Relaxed structures: P63/mmc K3As(10-10) on I-42d CuGaSe2(103)

2 cells of K3As(10-10) on 2 of CuGaSe2(103), with [1-210] along [010]; the film is strained by −1.2% and −2.8% in the plane and +1.9% along its normal. The learned potential PET-MAD placed the film on the substrate, for up to three pairs of terminations. DFT then relaxed up to 6 Å on each side of the interface, with the rest of the substrate held and the rest of the film rigid, and the same atoms of each slab alone.

The interface (20 As, 32 Cu, 32 Ga, 60 K and 64 Se atoms), relaxed in r2SCAN+rVV10:
208
Lattice="5.5943 0 0 0 20.0888 0 0 0 64" pbc="T T F"
Se 3.852 9.321 7.029
Se 1.055 19.365 7.029
Cu 2.649 0.664 7.739
Se 4.085 5.571 7.668
Cu 5.447 10.708 7.739
Se 1.288 15.615 7.668
Cu 5.125 7.651 8.136
Cu 2.328 17.696 8.136
Ga 5.162 3.937 8.838
Ga 2.365 13.981 8.838
Se 4.246 1.71 8.936
Se 1.448 11.754 8.936
Ga 2.873 9.735 9.14
Ga 0.076 19.779 9.14
Se 1.408 7.808 9.569
Se 4.205 17.852 9.569
Cu 3.032 5.923 9.782
Cu 0.235 15.968 9.782
Se 1.428 4.074 10.341
Se 4.225 14.119 10.341
Cu 2.714 2.082 10.774
Cu 5.512 12.126 10.774
Se 1.384 0.133 11.153
Se 4.181 10.177 11.153
Ga 0.028 8.256 11.499
Ga 2.825 18.3 11.499
Se 4.163 6.341 11.88
Se 1.366 16.385 11.88
Ga 0 4.428 12.284
Ga 2.797 14.472 12.284
Se 4.196 2.483 12.656
Se 1.399 12.527 12.656
Cu 0 0.574 13.052
Cu 2.797 10.618 13.052
Se 1.42 8.691 13.437
Se 4.217 18.736 13.437
Cu 2.797 6.765 13.821
Cu 0 16.809 13.821
Se 1.399 4.856 14.217
Se 4.196 14.9 14.217
Ga 2.797 2.911 14.59
Ga 0 12.955 14.59
Se 1.377 0.984 14.974
Se 4.174 11.028 14.974
Ga 0 9.101 15.358
Ga 2.797 19.146 15.358
Se 4.196 7.157 15.731
Se 1.399 17.201 15.731
Cu 0 5.248 16.127
Cu 2.797 15.292 16.127
Se 4.217 3.321 16.511
Se 1.42 13.365 16.511
Cu 0 1.394 16.896
Cu 2.797 11.438 16.896
Se 1.399 9.53 17.292
Se 4.196 19.574 17.292
Ga 2.797 7.585 17.664
Ga 0 17.629 17.664
Se 1.377 5.658 18.049
Se 4.174 15.702 18.049
Ga 2.797 3.731 18.433
Ga 0 13.775 18.433
Se 1.399 1.786 18.805
Se 4.196 11.83 18.805
Cu 0 9.921 19.201
Cu 2.797 19.966 19.201
Se 4.217 7.995 19.586
Se 1.42 18.039 19.586
Cu 0 6.068 19.97
Cu 2.797 16.112 19.97
Se 4.196 4.159 20.366
Se 1.399 14.203 20.366
Ga 0 2.214 20.739
Ga 2.797 12.258 20.739
Se 4.174 0.287 21.123
Se 1.377 10.331 21.123
Ga 2.797 8.405 21.507
Ga 0 18.449 21.507
Se 1.399 6.46 21.88
Se 4.196 16.504 21.88
Cu 2.797 4.551 22.276
Cu 0 14.595 22.276
Se 1.42 2.624 22.66
Se 4.217 12.668 22.66
Cu 2.797 0.697 23.045
Cu 0 10.741 23.045
Se 4.196 8.832 23.441
Se 1.399 18.877 23.441
Ga 0 6.888 23.813
Ga 2.797 16.932 23.813
Se 4.174 4.961 24.198
Se 1.377 15.005 24.198
Ga 0 3.034 24.582
Ga 2.797 13.078 24.582
Se 4.196 1.089 24.954
Se 1.399 11.133 24.954
Cu 2.797 9.225 25.351
Cu 0 19.269 25.351
Se 1.441 7.274 25.729
Se 4.189 17.354 25.762
Cu 0.083 15.485 26.192
Cu 2.923 5.419 26.268
Se 4.229 13.554 26.423
Se 1.395 3.51 26.541
Ga 2.778 1.538 26.824
Ga 0.018 11.594 26.823
Se 4.229 9.663 27.251
Se 1.314 19.73 27.273
Ga 0.076 7.685 27.7
Ga 2.724 17.784 27.672
Se 1.32 15.851 28.225
Se 4.261 5.794 28.27
Cu 2.938 14.097 28.477
Cu 0.136 3.852 28.62
Se 1.282 12.202 28.789
Se 4.033 1.958 28.858
Cu 2.897 10.294 29.171
Cu 0.043 0.056 29.279
Se 1.64 8.236 29.424
Ga 4.445 12.637 29.595
Ga 4.428 15.647 29.648
Se 4.103 18.174 29.603
Ga 1.773 2.256 29.816
Ga 3.089 6.541 30.494
Se 1.447 4.511 30.581
Se 4.007 10.974 31.194
K 1.381 17.358 31.299
Se 0.992 0.721 31.405
K 4.316 3.424 32.037
K 1.416 12.791 32.033
Se 4.301 15.164 32.088
K 0.803 9.012 32.155
K 3.821 0.099 32.749
As 3.716 6.86 32.811
As 4.043 17.013 33.648
K 1.146 4.934 33.811
K 3.884 10.429 34.158
K 1.12 15.047 34.631
K 1.151 18.719 34.922
As 1.083 1.905 35.115
As 1.112 11.654 35.291
K 1.206 8.348 35.474
K 3.891 1.88 36.575
K 3.927 6.132 36.57
K 3.915 12.506 36.722
K 3.93 16.977 36.826
K 1.119 0.209 38.392
K 1.12 3.603 38.394
As 1.119 6.928 38.449
K 1.119 10.254 38.392
K 1.12 13.647 38.394
As 1.119 16.972 38.449
As 3.916 1.907 40.039
As 3.916 11.951 40.039
K 3.915 5.228 40.094
K 3.917 8.629 40.096
K 3.915 15.273 40.094
K 3.917 18.673 40.096
K 1.119 1.906 41.763
K 1.119 6.928 41.805
K 1.119 11.951 41.763
K 1.119 16.972 41.805
K 3.916 0.209 43.472
K 3.917 3.603 43.473
As 3.916 6.928 43.528
K 3.916 10.254 43.472
K 3.917 13.647 43.473
As 3.916 16.972 43.528
As 1.119 1.907 45.118
As 1.119 11.951 45.118
K 1.118 5.228 45.174
K 1.12 8.629 45.175
K 1.118 15.273 45.174
K 1.12 18.673 45.175
K 3.916 1.906 46.842
K 3.916 11.951 46.842
K 3.916 6.928 46.884
K 3.916 16.972 46.884
K 1.119 0.209 48.551
K 1.12 3.603 48.552
As 1.119 6.928 48.607
K 1.119 10.254 48.551
K 1.12 13.647 48.552
As 1.119 16.972 48.607
As 3.916 1.907 50.198
As 3.916 11.951 50.198
K 3.915 5.228 50.253
K 3.917 8.629 50.254
K 3.915 15.273 50.253
K 3.917 18.673 50.254
K 1.117 1.9 51.827
K 1.117 11.944 51.827
K 1.115 6.927 52.041
K 1.115 16.971 52.041
K 3.911 0.205 53.581
K 3.905 3.604 53.581
K 3.911 10.25 53.581
K 3.905 13.649 53.581
As 3.91 6.923 53.816
As 3.91 16.968 53.816
As 1.11 1.907 55.113
As 1.11 11.952 55.113
K 1.11 5.196 55.404
K 1.12 8.669 55.416
K 1.11 15.24 55.404
K 1.12 18.713 55.416
K 3.915 1.913 56.986
K 3.915 11.957 56.986

The strained slab of P63/mmc K3As(10-10) alone (20 As and 60 K atoms), relaxed in r2SCAN+rVV10:
80
Lattice="5.5943 0 0 0 20.0888 0 0 0 38.4" pbc="T T F"
K 1.126 6.932 6.545
K 1.123 16.992 6.546
K 3.918 0.177 8.07
K 3.928 3.665 8.076
K 3.914 10.225 8.051
K 3.928 13.708 8.062
As 3.915 6.944 8.389
As 3.913 16.985 8.392
As 1.119 1.921 9.685
As 1.12 11.963 9.668
K 1.123 5.241 9.941
K 1.116 8.653 9.936
K 1.121 15.28 9.923
K 1.122 18.692 9.951
K 3.92 1.904 11.438
K 3.917 11.943 11.43
K 3.925 6.92 11.674
K 3.927 16.949 11.674
K 1.127 0.222 13.261
K 1.128 3.616 13.263
As 1.127 6.941 13.318
K 1.127 10.267 13.261
K 1.128 13.66 13.263
As 1.127 16.985 13.318
As 3.924 1.92 14.908
As 3.924 11.964 14.908
K 3.923 5.241 14.963
K 3.925 8.642 14.965
K 3.923 15.286 14.963
K 3.925 18.686 14.965
K 1.127 1.919 16.631
K 1.127 11.964 16.631
K 1.127 6.941 16.674
K 1.127 16.985 16.674
K 3.924 0.222 18.34
K 3.925 3.616 18.342
K 3.924 10.267 18.34
K 3.925 13.66 18.342
As 3.924 6.941 18.397
As 3.924 16.985 18.397
As 1.127 1.92 19.987
K 1.126 5.241 20.042
K 1.128 8.642 20.044
As 1.127 11.964 19.987
K 1.126 15.286 20.042
K 1.128 18.686 20.044
K 3.924 1.919 21.71
K 3.924 11.964 21.71
K 3.924 6.941 21.753
K 3.924 16.985 21.753
K 1.127 0.222 23.419
K 1.128 3.616 23.421
K 1.127 10.267 23.419
K 1.128 13.66 23.421
As 1.127 6.941 23.476
As 1.127 16.985 23.476
As 3.924 1.92 25.066
K 3.923 5.241 25.121
K 3.925 8.642 25.123
As 3.924 11.964 25.066
K 3.923 15.286 25.121
K 3.925 18.686 25.123
K 1.125 1.913 26.695
K 1.125 11.957 26.695
K 1.123 6.94 26.91
K 1.123 16.984 26.91
K 3.919 0.218 28.45
K 3.913 3.617 28.45
K 3.919 10.262 28.45
K 3.913 13.662 28.45
As 3.918 6.936 28.685
As 3.918 16.981 28.685
As 1.118 1.92 29.982
As 1.118 11.965 29.982
K 1.118 5.209 30.273
K 1.128 8.682 30.284
K 1.118 15.253 30.273
K 1.128 18.726 30.284
K 3.923 1.926 31.855
K 3.923 11.97 31.855

The interface (20 As, 32 Cu, 32 Ga, 60 K and 64 Se atoms), relaxed in r2SCAN+rVV10:
208
Lattice="5.5943 0 0 0 20.0888 0 0 0 64" pbc="T T F"
Se 4.053 0.865 7.019
Se 1.255 10.91 7.019
Se 1.378 7.05 7.863
Se 4.175 17.095 7.863
Ga 2.309 9.265 8.11
Ga 5.106 19.309 8.11
Se 1.384 3.21 8.772
Se 4.181 13.255 8.772
Ga 2.435 5.297 9.027
Ga 5.233 15.341 9.027
Cu 2.961 1.285 9.074
Cu 0.164 11.33 9.074
Se 4.207 9.44 9.587
Se 1.41 19.485 9.587
Cu 0.094 7.519 9.858
Cu 2.891 17.563 9.858
Se 4.308 5.599 10.433
Se 1.51 15.644 10.433
Ga 0.019 3.526 10.728
Ga 2.817 13.57 10.728
Se 4.153 1.66 11.142
Se 1.356 11.704 11.142
Ga 2.824 9.808 11.532
Ga 0.027 19.852 11.532
Se 1.391 7.875 11.879
Se 4.189 17.919 11.879
Cu 2.785 5.951 12.267
Cu 5.582 15.996 12.267
Se 1.42 4.018 12.679
Se 4.217 14.062 12.679
Cu 2.797 2.091 13.064
Cu 0 12.135 13.064
Se 1.399 0.182 13.46
Se 4.196 10.226 13.46
Ga 0 8.282 13.832
Ga 2.797 18.326 13.832
Se 4.174 6.355 14.217
Se 1.377 16.399 14.217
Ga 0 4.428 14.601
Ga 2.797 14.472 14.601
Se 4.196 2.483 14.973
Se 1.399 12.527 14.973
Cu 0 0.574 15.37
Cu 2.797 10.618 15.37
Se 1.42 8.691 15.754
Se 4.217 18.736 15.754
Cu 2.797 6.765 16.138
Cu 0 16.809 16.138
Se 1.399 4.856 16.535
Se 4.196 14.9 16.535
Ga 2.797 2.911 16.907
Ga 0 12.955 16.907
Se 1.377 0.984 17.291
Se 4.174 11.028 17.291
Ga 0 9.101 17.676
Ga 2.797 19.146 17.676
Se 4.196 7.157 18.048
Se 1.399 17.201 18.048
Cu 0 5.248 18.444
Cu 2.797 15.292 18.444
Se 4.217 3.321 18.828
Se 1.42 13.365 18.828
Cu 0 1.394 19.213
Cu 2.797 11.438 19.213
Se 1.399 9.53 19.609
Se 4.196 19.574 19.609
Ga 2.797 7.585 19.982
Ga 0 17.629 19.982
Se 1.377 5.658 20.366
Se 4.174 15.702 20.366
Ga 2.797 3.731 20.75
Ga 0 13.775 20.75
Se 1.399 1.786 21.122
Se 4.196 11.83 21.122
Cu 0 9.921 21.519
Cu 2.797 19.966 21.519
Se 4.217 7.995 21.903
Se 1.42 18.039 21.903
Cu 0 6.068 22.287
Cu 2.797 16.112 22.287
Se 4.196 4.159 22.684
Se 1.399 14.203 22.684
Ga 0 2.214 23.056
Ga 2.797 12.258 23.056
Se 4.174 0.287 23.44
Se 1.377 10.331 23.44
Ga 2.797 8.405 23.825
Ga 0 18.449 23.825
Se 1.399 6.46 24.197
Se 4.196 16.504 24.197
Cu 2.797 4.551 24.593
Cu 0 14.595 24.593
Se 1.42 2.624 24.978
Se 4.217 12.668 24.978
Cu 2.797 0.697 25.362
Cu 0 10.741 25.362
Se 4.196 8.832 25.758
Se 1.399 18.877 25.758
Ga 0.089 6.945 26.172
Ga 2.895 16.968 26.275
Se 4.181 5.036 26.409
Se 1.368 15.063 26.536
Ga 5.57 3.135 26.813
Ga 2.782 13.148 26.86
Se 4.228 1.153 27.199
Se 1.421 11.152 27.217
Cu 5.514 19.198 27.637
Cu 2.8 9.241 27.763
Se 1.318 7.317 28.223
Se 4.253 17.309 28.306
Cu 2.92 5.544 28.433
Cu 0.24 15.49 28.637
Se 1.392 3.657 28.72
Se 4.256 13.515 28.78
Ga 2.712 1.602 29.072
Ga 5.561 11.455 29.209
Se 1.652 19.575 29.353
Cu 5.282 0.703 29.6
Cu 4.672 4.232 29.573
Ga 4.609 6.674 29.695
Se 4.253 9.46 29.681
Cu 2.559 11.13 29.655
Cu 2.281 13.691 30.095
Se 1.514 15.864 30.631
Ga 3.126 17.711 30.703
Se 4.144 2.292 30.89
Se 1.096 12.002 31.311
K 1.51 8.504 31.46
K 1.611 4.194 31.995
Se 4.397 6.456 32.138
K 4.538 14.72 32.146
K 1.111 0.119 32.342
As 3.92 18.244 32.899
K 3.933 11.492 33.03
As 4.11 8.229 33.786
K 1.378 16.193 33.876
K 4.041 1.684 33.954
K 1.167 6.247 34.797
As 1.195 13.148 35.031
K 1.243 9.877 35.061
As 1.248 2.812 35.165
K 1.358 19.639 35.565
K 4.005 13.218 36.574
K 4.07 17.445 36.625
K 4.038 3.575 36.705
K 4.036 8.187 36.92
K 1.235 1.443 38.424
K 1.236 4.837 38.426
K 1.235 11.488 38.424
K 1.236 14.881 38.426
As 1.235 8.162 38.48
As 1.235 18.206 38.48
As 4.032 3.141 40.071
K 4.031 6.462 40.126
K 4.033 9.863 40.127
As 4.032 13.185 40.071
K 4.031 16.507 40.126
K 4.033 19.907 40.127
K 1.235 3.141 41.794
K 1.235 8.162 41.836
K 1.235 13.185 41.794
K 1.235 18.207 41.836
K 4.032 1.443 43.503
K 4.033 4.837 43.505
K 4.032 11.488 43.503
K 4.033 14.881 43.505
As 4.032 8.162 43.559
As 4.032 18.206 43.559
As 1.235 3.141 45.15
K 1.234 6.462 45.205
K 1.236 9.863 45.207
As 1.235 13.185 45.15
K 1.234 16.507 45.205
K 1.236 19.907 45.207
K 4.032 3.141 46.873
K 4.032 8.162 46.916
K 4.032 13.185 46.873
K 4.032 18.207 46.916
K 1.235 1.443 48.582
K 1.236 4.837 48.584
As 1.235 8.162 48.639
K 1.235 11.488 48.582
K 1.236 14.881 48.584
As 1.235 18.206 48.639
As 4.032 3.141 50.229
As 4.032 13.185 50.229
K 4.031 6.462 50.284
K 4.033 9.863 50.286
K 4.031 16.507 50.284
K 4.033 19.907 50.286
K 1.233 3.134 51.858
K 1.233 13.179 51.858
K 1.231 8.161 52.072
K 1.231 18.206 52.072
K 4.027 1.439 53.613
K 4.021 4.838 53.613
K 4.027 11.484 53.613
K 4.021 14.883 53.613
As 4.026 8.158 53.847
As 4.026 18.202 53.847
As 1.226 3.142 55.145
As 1.226 13.186 55.145
K 1.226 6.43 55.436
K 1.236 9.903 55.447
K 1.226 16.474 55.436
K 1.236 19.948 55.447
K 4.031 3.147 57.018
K 4.031 13.192 57.018
